Relaxed structures: amorphous Sn63Ga27Zn10 oxide

A learned potential made each cell by melting and quenching, and DFT then relaxed it at 0 K.

A cell of the glass, with its volume free (Ga10O65Sn23Zn4), relaxed in r2SCAN+rVV10:
102
Lattice="10.7735 0 0 0 10.7735 0 0 0 10.7735" pbc="T T T"
O 2.198 9.605 0.045
O 2.393 6.617 0.056
Sn 9.021 0.488 0.169
O 6.97 8.238 0.17
O 0.296 1.109 0.276
O 9.69 9.39 0.375
O 8.894 4.388 0.537
O 2.746 1.591 0.561
O 6.544 2.895 0.583
Sn 4.691 2.087 0.699
Sn 10.355 3.002 0.663
Ga 6.339 6.602 0.815
O 9.169 6.928 1.023
O 7.253 0.269 1.204
O 4.557 6.195 1.163
O 4.734 10.655 1.296
Sn 1.622 0.124 1.535
O 0.931 7.928 1.482
O 9.083 1.841 1.705
Sn 2.915 7.494 1.879
Ga 7.284 2.108 2.239
Sn 8.932 5.219 2.335
Sn 9.947 8.32 2.338
O 0.104 3.961 2.38
O 7.09 6.087 2.412
O 10.645 10.413 2.574
O 5.276 2.15 2.658
O 2.715 9.445 2.657
O 4.883 7.965 2.806
O 8.067 8.751 3.022
Sn 4.616 9.911 3.135
O 2 1.335 3.179
O 7.994 3.642 3.326
O 3.155 3.776 3.461
O 9.969 6.4 3.483
O 2.335 6.492 3.499
Sn 1.162 3.098 3.856
Sn 6.56 7.301 3.93
O 7.491 1.17 3.968
Ga 3.575 5.41 4.232
O 0.146 8.551 4.216
Ga 7.738 10.126 4.191
Sn 4.068 2.153 4.279
O 5.398 5.637 4.454
O 10.454 1.866 4.563
O 6.098 9.29 4.582
Sn 0.118 10.555 4.568
O 4.231 0.247 4.693
Sn 0.605 6.675 4.898
Sn 8.588 2.569 4.986
O 1.1 4.66 5.188
O 7.805 7.116 5.38
O 9.043 10.18 5.478
O 2.413 2.371 5.552
O 5.361 2.796 5.776
O 9.034 4.226 5.931
O 1.983 7.653 5.993
Ga 5.468 4.644 6.082
O 3.609 5.117 6.145
Zn 5.1 9.617 6.349
O 1.057 10.492 6.274
O 10.326 6.824 6.633
O 8.771 1.717 6.849
Ga 2.114 3.994 6.77
Sn 8.523 5.981 6.84
O 6.452 0.13 7.01
Ga 2.027 1.121 6.975
O 4.886 7.796 6.966
O 6.581 5.421 7.235
O 3.829 0.135 7.28
Zn 0.448 8.618 7.275
Sn 3.084 6.903 7.443
Sn 8.401 10.624 7.444
Sn 5.252 1.689 7.73
O 0.933 2.759 7.676
Zn 9.779 3.038 7.814
O 3.468 2.769 7.92
O 1.833 5.377 8.031
Ga 5.993 6.864 8.349
O 7.778 7.484 8.301
O 9.751 9.451 8.253
O 6.55 2.985 8.357
O 9.09 4.789 8.548
O 2.138 8.436 8.533
O 1.868 0.701 8.832
O 4.345 6.126 8.812
Zn 0.19 5.38 9.056
Sn 3.266 10.067 9.139
O 10.617 7.23 9.446
O 7.738 10.545 9.443
Sn 2.208 2.58 9.548
O 4.867 8.966 9.52
O 4.914 0.912 9.708
O 9.101 2.294 9.763
Sn 7.576 3.846 9.801
O 6.622 5.631 10.043
Sn 8.833 7.999 9.963
O 0.895 3.909 10.252
Ga 3.793 5.477 10.417
Ga 1.229 8.015 10.351
O 3.784 3.662 10.474
Sn 6.109 10.062 10.627

A cell of the glass, with its volume free (Ga10O65Sn23Zn4), relaxed in r2SCAN+rVV10:
102
Lattice="10.9021 0 0 0 10.9021 0 0 0 10.9021" pbc="T T T"
O 4.084 0.966 0.11
O 7.289 4.997 0.069
O 10.103 5.723 0.214
O 4.641 3.99 0.301
O 3.771 6.87 0.336
Sn 8.772 1.367 0.45
Sn 0.271 3.94 0.491
O 2.952 9.547 0.647
O 7.358 7.575 0.841
Sn 5.771 0.406 1.034
Sn 2.127 0.534 0.951
Zn 5.46 7.494 0.981
O 1.756 5.206 1.066
O 0.344 10.19 1.051
O 6.897 2.074 1.169
Ga 8.458 6.046 1.172
O 1.288 2.3 1.252
Ga 3.663 5.283 1.261
O 7.817 10.472 1.304
Sn 6.363 3.937 1.544
Sn 10.796 8.287 1.607
O 9.715 1.233 2.203
O 5.443 5.659 2.191
O 8.082 4.606 2.446
O 9.702 6.77 2.543
O 4.714 8.456 2.478
Ga 2.982 8.996 2.454
O 10.862 4.125 2.652
O 1.576 7.704 2.659
O 2.388 10.764 2.855
O 5.357 0.212 2.966
Zn 0.345 2.049 3.018
Sn 1.282 5.718 3.027
Sn 8.726 10.668 3.202
O 3.169 5.164 3.252
O 10.043 9.156 3.273
O 5.573 3.361 3.464
O 7.541 9.006 3.614
O 7.696 1.375 3.88
Sn 9.341 4.626 3.988
Sn 5.558 9.125 4.135
Sn 4.998 5.264 4.159
Sn 5.798 1.566 4.539
O 1.453 1.881 4.482
Sn 8.898 7.795 4.562
Ga 2.573 0.386 4.665
O 0.171 5.721 4.684
O 5.523 7.15 4.72
O 3.666 9.508 4.753
O 8.261 5.948 4.949
O 9.741 0.212 4.956
O 9.685 3.08 5.154
O 3.988 1.486 5.355
O 6.211 10.553 5.399
Ga 8.581 1.623 5.568
Zn 0.644 2.809 5.907
O 10.393 8.112 5.882
O 1.59 10.155 5.864
O 5.334 4.95 6.067
O 2.467 7.181 6.137
O 6.915 2.292 6.208
O 7.57 8.116 6.183
Sn 0.68 6.502 6.537
Sn 10.64 10.329 6.555
Sn 6.117 6.725 6.71
Sn 3.134 8.959 6.706
O 1.183 4.453 6.77
O 5.123 8.503 7.049
O 8.446 0.257 7.15
O 0.213 1.359 7.209
Sn 6.785 9.781 7.172
Zn 4.132 1.458 7.304
O 3.374 10.669 7.782
O 5.74 0.448 8.063
Sn 7.272 1.703 8.214
O 3.681 3.107 8.198
O 10.824 9.233 8.161
O 8.918 2.898 8.318
Ga 2.069 4.088 8.318
O 0.755 6.551 8.526
O 8.889 5.874 8.618
O 5.857 6.061 8.565
O 7.492 8.74 8.68
Ga 10.523 2.078 8.777
O 3.019 8.436 8.831
O 6.547 3.363 9.08
Sn 4.876 4.462 9.171
O 3.02 5.361 9.234
Ga 8.202 4.387 9.413
O 0.795 3.369 9.48
Ga 10.143 6.82 9.561
Sn 3.745 10.13 9.7
O 1.858 0.22 9.843
Ga 2.446 7.037 9.876
O 7.468 0.607 9.997
O 10.124 0.702 9.961
Sn 0.3 9.837 9.951
Sn 7.609 9.178 10.532
O 9.558 8.541 10.63
O 0.923 7.852 10.69
O 5.572 9.609 10.769
O 9.362 3.208 10.895

A cell of the glass, with its volume free (Ga10O64Sn23Zn3), relaxed in r2SCAN+rVV10:
100
Lattice="10.8092 0 0 0 10.8092 0 0 0 10.8092" pbc="T T T"
O 0.816 2.234 0.077
O 6.018 2.676 0.132
O 8.541 1.987 0.24
Ga 1.659 3.87 0.204
O 10.687 7.955 0.225
Sn 8.999 9.265 0.188
O 10.438 10.646 0.201
O 4.379 8.972 0.265
O 7.153 10.383 0.371
O 2.332 6.982 0.524
O 9.006 4.693 0.711
Ga 4.194 7.124 0.745
Zn 1.418 0.487 0.998
O 3.317 3.345 1.373
Zn 7.14 6.7 1.392
Sn 7.621 3.27 1.466
Sn 5.61 9.881 1.542
O 4.512 0.784 1.685
O 6.486 4.89 1.661
Sn 1.156 7.978 1.831
O 2.258 9.638 1.808
O 0.828 4.03 1.967
O 8.687 8.986 2.157
Ga 10.021 4.954 2.267
O 3.831 6.034 2.347
O 5.556 8.005 2.379
Sn 4.79 4.283 2.555
O 0.043 6.554 2.711
O 1.667 1.106 2.936
O 6.221 2.788 2.98
O 8.3 6.337 3.034
O 8.807 3.797 3.207
O 6.463 10.728 3.184
Sn 1.757 3.031 3.443
O 0.255 9.063 3.385
Ga 8.238 10.365 3.371
O 9.512 0.765 3.646
Sn 4.977 1.34 3.622
Sn 9.515 7.772 3.767
O 2.549 7.873 3.812
Sn 2.082 10.055 3.791
O 3.735 3.034 3.902
Sn 4.539 7.13 3.972
O 5.643 5.419 4.115
O 3.989 10.469 4.329
Sn 7.566 4.95 4.434
O 1.281 4.792 4.479
O 8.184 8.979 4.646
O 0.726 2.438 5.185
Sn 1.66 6.589 5.313
Sn 10.422 0.752 5.379
O 10.499 7.085 5.448
O 5.481 1.348 5.565
O 5.265 8.309 5.551
O 1.345 10.551 5.58
O 3.633 6.274 5.65
O 7.854 6.543 5.659
O 7.142 3.744 5.917
Ga 7.122 8.329 6.03
Ga 0.574 4.009 6.104
Ga 4.971 10.436 6.07
O 8.938 1.478 6.433
O 9.708 4.647 6.43
O 9.843 9.795 6.521
O 2.079 8.112 6.564
Ga 5.83 2.752 6.735
O 6.739 10.092 6.674
O 4.14 3.201 7.109
O 1.678 5.055 7.101
Sn 9.296 6.537 7.137
Sn 4.018 7.657 7.224
Ga 8.357 10.726 7.244
Zn 8.549 3.215 7.26
O 3.684 9.988 7.301
Sn 0.884 9.534 7.424
O 5.302 5.975 7.748
O 7.847 7.93 7.741
Sn 3.517 4.748 8.049
O 0.548 0.592 8.086
O 6.972 2.267 8.136
O 10.695 7.618 8.172
O 5.205 8.48 8.637
O 2.984 6.58 8.735
O 9.81 3.077 8.806
O 8.401 5.584 8.757
O 8.604 0.087 9.079
Sn 6.596 6.957 9.085
O 1.952 9.026 9.147
Sn 3.808 9.954 9.36
O 5.142 0.677 9.492
Sn 10.357 1.336 9.648
Sn 1.212 7.128 9.613
O 3.11 3.667 9.72
Ga 9.625 4.619 9.795
Sn 7.04 1.235 9.864
O 0.6 5.199 10.065
O 2.763 0.608 10.319
O 5.512 6.304 10.631
O 7.773 7.717 10.627
Sn 4.086 2.053 10.745

A cell of the glass, with its volume free (Ga10O65Sn23Zn4), relaxed in r2SCAN+rVV10:
102
Lattice="10.7902 0 0 0 10.7902 0 0 0 10.7902" pbc="T T T"
O 3.605 5.167 0.044
O 6.224 9.916 0.157
Ga 8.27 10.271 0.152
Sn 2.736 3.169 0.272
O 0.277 6.974 0.257
O 9.599 9 0.298
O 9.076 5.109 0.708
Sn 2.016 6.192 0.735
O 1.214 4.347 0.809
Sn 9.061 7.075 0.779
O 1.242 1.661 0.88
Sn 5.468 5.977 0.919
O 3.834 10.624 0.863
Ga 4.905 9.102 1.247
O 8.914 2.653 1.322
O 6.359 4.251 1.401
O 7.155 7.379 1.594
Zn 10.371 3.874 1.735
O 1.351 9.482 1.709
O 4.313 7.414 1.817
O 6.09 1.552 1.888
Sn 2.365 0.512 2.039
O 3.518 2.392 1.965
O 8.087 10.346 2.007
Sn 8.044 1.486 2.685
O 1.919 6.504 2.686
O 9.816 7.44 2.703
O 4.465 5.07 2.76
Ga 7.272 8.85 2.842
Sn 5.244 3.209 2.86
O 5.529 9.448 2.98
Sn 0.895 8.191 3.281
O 9.809 1.162 3.506
O 7.223 3.194 3.607
O 10.098 4.46 3.571
Sn 3.759 6.62 3.816
O 2.727 0.28 3.947
O 1.571 3.094 4.013
Zn 5.479 0.154 4.12
O 2.819 8.398 4.229
Ga 8.444 4.364 4.294
O 4.92 2.012 4.512
O 7.913 6.103 4.55
O 8.032 8.927 4.505
O 7.384 0.808 4.607
Ga 9.262 7.489 4.648
O 10.58 9.136 4.573
Sn 0.865 4.739 4.825
O 0.399 6.736 4.882
Sn 9.32 10.655 4.919
Sn 2.024 1.635 5.244
O 2.716 5.506 5.213
O 5.079 7.187 5.209
O 5.656 4.372 5.398
O 0.339 0.709 5.711
Sn 6.482 2.478 5.814
Ga 6.439 6.053 5.752
O 8.369 3.371 5.94
O 5.08 10.292 5.936
Sn 3.413 9.205 5.997
Zn 3.877 4.396 6.336
O 2.673 2.873 6.646
O 9.414 7.36 6.613
O 1.562 8.747 6.645
O 10.661 4.93 6.688
O 2.649 0.287 6.868
O 9.369 10.147 6.913
Sn 0.561 6.987 7.001
O 7.135 1.065 7.211
Ga 8.909 4.521 7.327
O 7.379 5.593 7.298
Sn 0.626 10.42 7.424
O 5.111 2.747 7.501
O 6.821 8.329 7.484
O 4.159 8.622 7.779
Sn 5.945 10.096 7.774
Ga 3.461 1.7 7.985
O 4.488 5.393 7.993
Sn 8.734 8.54 8.105
O 10.613 1.416 8.168
O 1.899 6.276 8.228
Sn 8.601 1.365 8.609
O 10.739 8.522 8.56
Zn 6.711 6.64 8.819
Sn 3.639 7.025 8.849
O 4.698 0.429 8.889
O 8.803 3.443 8.859
Ga 5.257 3.946 8.89
O 7.834 10.194 9.039
O 2.191 2.291 9.327
O 1.391 10.445 9.449
O 8.422 7.179 9.581
O 6.511 4.892 9.825
Ga 0.573 1.292 9.927
O 7.092 1.897 10.042
O 5.275 7.24 10.078
O 4.583 2.8 10.267
O 9.546 0.803 10.361
O 2.595 7.86 10.435
Sn 0.753 8.864 10.478
Sn 5.408 0.989 10.78
Sn 7.843 3.703 10.779
